Relaxed structures: R-3m RbNdSe2(0001) on F-43m InP(111)B

4 cells of RbNdSe2(0001) on 4 of InP(111)B, with [2-1-10] along [10-1]; the film is strained by −4.2% and −4.2% in the plane and +3.6% along its normal. The learned potential PET-MAD placed the film on the substrate, for up to three pairs of terminations. DFT then relaxed up to 6 Å on each side of the interface, with the rest of the substrate held and the rest of the film rigid, and the same atoms of each slab alone.

The interface (28 In, 12 Nd, 28 P, 12 Rb and 24 Se atoms), relaxed in r2SCAN+rVV10:
104
Lattice="8.3241 0 0 -4.162 7.2089 0 0 0 60.48" pbc="T T F"
In 4.173 2.575 6.72
In -2.222 5.916 6.719
In 2.248 5.921 6.718
P 0.015 0.289 6.836
P -1.818 3.456 6.835
P 1.844 3.461 6.832
P 0.013 7.205 6.904
In 0.009 0.018 9.424
In -2.058 3.595 9.424
In 2.071 3.595 9.421
In 0.01 7.208 9.514
P 2.083 1.206 10.312
P 6.259 1.204 10.312
P 0.007 4.796 10.312
P 4.169 4.805 10.293
In 2.081 1.202 12.852
In 6.243 1.202 12.852
In 0 4.806 12.852
In 4.162 4.806 12.852
P 0 2.403 13.702
P 4.162 2.403 13.702
P -2.081 6.007 13.702
P 2.081 6.007 13.702
In 0 2.403 16.25
In 4.162 2.403 16.25
In -2.081 6.007 16.25
In 2.081 6.007 16.25
P 0 0 17.1
P 4.162 0 17.1
P -2.081 3.604 17.1
P 2.081 3.604 17.1
In 0 0 19.649
In 4.162 0 19.649
In -2.081 3.604 19.649
In 2.081 3.604 19.649
P 2.081 1.202 20.498
P 6.243 1.202 20.498
P 0 4.806 20.498
P 4.162 4.806 20.498
In 2.081 1.202 23.047
In 6.243 1.202 23.047
In 0 4.806 23.047
In 4.162 4.806 23.047
P 4.161 2.409 23.829
P 2.085 6.005 23.845
P -2.086 6.006 23.855
P 0.001 2.399 24.059
In 4.13 2.346 26.348
In -2.041 6.079 26.39
In 2.014 6.055 26.378
In 0.02 2.325 26.722
P 4.147 0.041 27.349
P 2.19 3.68 27.401
P 6.089 3.696 27.379
P 4.154 6.993 27.478
In 4.104 4.55 29.184
Rb 6.247 1.287 29.588
Rb -0.092 4.971 29.598
Se 3.999 2.88 31.49
Se -2.293 6.302 31.677
Se -0.12 2.663 31.837
Se 1.994 6.234 31.768
Nd 3.999 0.295 33.267
Nd -0.134 0.282 33.446
Nd -2.217 3.925 33.379
Nd 1.928 3.896 33.445
Se 6.038 1.5 35.044
Se -0.151 5.174 35.046
Se 1.995 1.478 35.075
Se 4.028 5.079 35.132
Rb -0.145 2.707 37.459
Rb 4.017 2.707 37.459
Rb -2.226 6.311 37.459
Rb 1.936 6.311 37.459
Se -0.146 0.302 39.862
Se 4.016 0.302 39.862
Se -2.227 3.906 39.862
Se 1.935 3.906 39.862
Nd 1.935 1.505 41.564
Nd 6.097 1.505 41.564
Nd -0.146 5.109 41.564
Nd 4.016 5.109 41.564
Se -0.145 2.708 43.267
Se 4.017 2.708 43.267
Se -2.227 6.312 43.267
Se 1.936 6.312 43.267
Rb -0.145 0.304 45.668
Rb 4.017 0.304 45.668
Rb -2.226 3.908 45.668
Rb 1.936 3.908 45.668
Se 1.935 1.504 48.071
Se 6.097 1.504 48.071
Se -0.146 5.108 48.071
Se 4.016 5.108 48.071
Nd -0.135 2.698 49.812
Nd 4.004 2.71 49.811
Nd -2.239 6.315 49.811
Nd 1.946 6.302 49.812
Se -0.13 0.297 51.542
Se 1.951 3.901 51.542
Se 4.001 0.312 51.552
Se -2.242 3.917 51.552
Rb 6.112 1.499 53.648
Rb -0.131 5.103 53.648

The strained slab of R-3m RbNdSe2(0001) alone (12 Nd, 12 Rb and 24 Se atoms), relaxed in r2SCAN+rVV10:
48
Lattice="8.3241 0 0 -4.162 7.2089 0 0 0 38.4" pbc="T T F"
Rb 6.094 1.514 7.255
Rb -0.149 5.118 7.255
Se -0.123 2.7 9.304
Se 4.004 2.72 9.306
Se -2.239 6.325 9.306
Se 1.958 6.305 9.304
Nd -0.125 0.298 11.002
Nd 4.007 0.316 10.995
Nd -2.236 3.92 10.995
Nd 1.956 3.903 11.002
Se 1.938 1.51 12.694
Se 6.11 1.504 12.685
Se -0.133 5.109 12.685
Se 4.019 5.115 12.694
Rb -0.139 2.709 15.08
Rb 4.023 2.709 15.08
Rb -2.22 6.313 15.08
Rb 1.942 6.313 15.08
Se -0.14 0.304 17.483
Se 4.022 0.304 17.483
Se -2.221 3.908 17.483
Se 1.941 3.908 17.483
Nd 1.941 1.507 19.184
Nd 6.103 1.507 19.184
Nd -0.14 5.111 19.184
Nd 4.022 5.111 19.184
Se -0.139 2.71 20.887
Se 4.023 2.71 20.887
Se -2.22 6.314 20.887
Se 1.942 6.314 20.887
Rb -0.139 0.306 23.288
Rb 4.023 0.306 23.288
Rb -2.22 3.91 23.288
Rb 1.942 3.91 23.288
Se 1.941 1.505 25.691
Se 6.103 1.505 25.691
Se -0.14 5.11 25.691
Se 4.022 5.11 25.691
Nd -0.129 2.7 27.433
Nd 4.01 2.712 27.432
Nd -2.233 6.316 27.432
Nd 1.953 6.304 27.433
Se -0.124 0.299 29.162
Se 4.007 0.314 29.172
Se -2.236 3.918 29.172
Se 1.957 3.903 29.162
Rb 6.118 1.5 31.268
Rb -0.125 5.105 31.268

The interface (28 In, 12 Nd, 28 P, 12 Rb and 24 Se atoms), relaxed in r2SCAN+rVV10:
104
Lattice="8.3241 0 0 -4.162 7.2089 0 0 0 64" pbc="T T F"
P -2.079 6.01 6.932
In -2.077 3.839 8.501
In -3.952 7.098 8.507
In -0.203 7.091 8.508
P 6.247 1.202 9.09
In 2.088 3.614 9.391
P 2.087 1.191 9.681
P -0.014 4.817 9.681
P 4.189 4.822 9.682
In 6.242 1.203 11.87
In 2.081 1.203 12.207
In 0.002 4.806 12.206
In 4.161 4.806 12.207
P 0 2.403 12.967
P 4.162 2.403 12.967
P -2.081 6.007 12.967
P 2.081 6.007 12.967
In 0 2.403 15.515
In 4.162 2.403 15.515
In -2.081 6.007 15.515
In 2.081 6.007 15.515
P 0 0 16.365
P 4.162 0 16.365
P -2.081 3.604 16.365
P 2.081 3.604 16.365
In 0 0 18.914
In 4.162 0 18.914
In -2.081 3.604 18.914
In 2.081 3.604 18.914
P 2.081 1.202 19.763
P 6.243 1.202 19.763
P 0 4.806 19.763
P 4.162 4.806 19.763
In 2.081 1.202 22.312
In 6.243 1.202 22.312
In 0 4.806 22.312
In 4.162 4.806 22.312
P 0 2.403 23.162
P 4.162 2.403 23.162
P -2.081 6.007 23.162
P 2.081 6.007 23.162
In 0 2.378 25.715
In 4.158 2.404 25.714
In -2.102 6.018 25.717
In 2.101 6.017 25.715
P -2.062 3.611 26.56
P 2.061 3.614 26.579
P -4.162 7.207 26.574
P 0.002 7.188 26.559
In 8.313 0.003 29.134
In 4.184 0.374 29.072
In 2.419 3.406 29.095
In 5.928 3.395 29.072
P 2.048 1.164 30.168
P 6.293 1.17 30.208
P 4.175 4.849 30.168
Rb 4.134 2.415 32.83
Rb -2.15 6.041 32.849
Se 4.128 0.009 35.147
Se 2.047 3.618 35.146
Se 6.213 3.62 35.147
Se 8.286 0.015 35.151
Nd 2.04 1.219 36.806
Nd 6.217 1.21 36.788
Nd -0.023 4.813 36.791
Nd 4.121 4.823 36.806
Se -0.041 2.418 38.524
Se 4.133 2.413 38.528
Se -2.109 6.017 38.529
Se 2.042 6.026 38.524
Rb 4.132 0.011 40.905
Rb 8.294 0.011 40.905
Rb 2.051 3.615 40.905
Rb 6.213 3.615 40.905
Se 2.05 1.21 43.308
Se 6.213 1.21 43.308
Se -0.03 4.815 43.308
Se 4.131 4.815 43.308
Nd -0.03 2.413 45.01
Nd 4.132 2.413 45.01
Nd -2.111 6.018 45.01
Nd 2.051 6.018 45.01
Se 4.132 0.012 46.712
Se 8.294 0.012 46.712
Se 2.051 3.616 46.712
Se 6.213 3.616 46.712
Rb 2.051 1.212 49.113
Rb 6.213 1.212 49.113
Rb -0.03 4.816 49.113
Rb 4.132 4.816 49.113
Se -0.03 2.412 51.516
Se 4.131 2.412 51.516
Se -2.111 6.016 51.516
Se 2.05 6.016 51.516
Nd 4.143 0.002 53.258
Nd 8.282 0.014 53.257
Nd 2.039 3.618 53.257
Nd 6.224 3.606 53.258
Se 2.035 1.22 54.997
Se 6.229 1.205 54.987
Se -0.015 4.809 54.987
Se 4.116 4.825 54.997
Rb 4.147 2.407 57.093
Rb -2.097 6.011 57.093
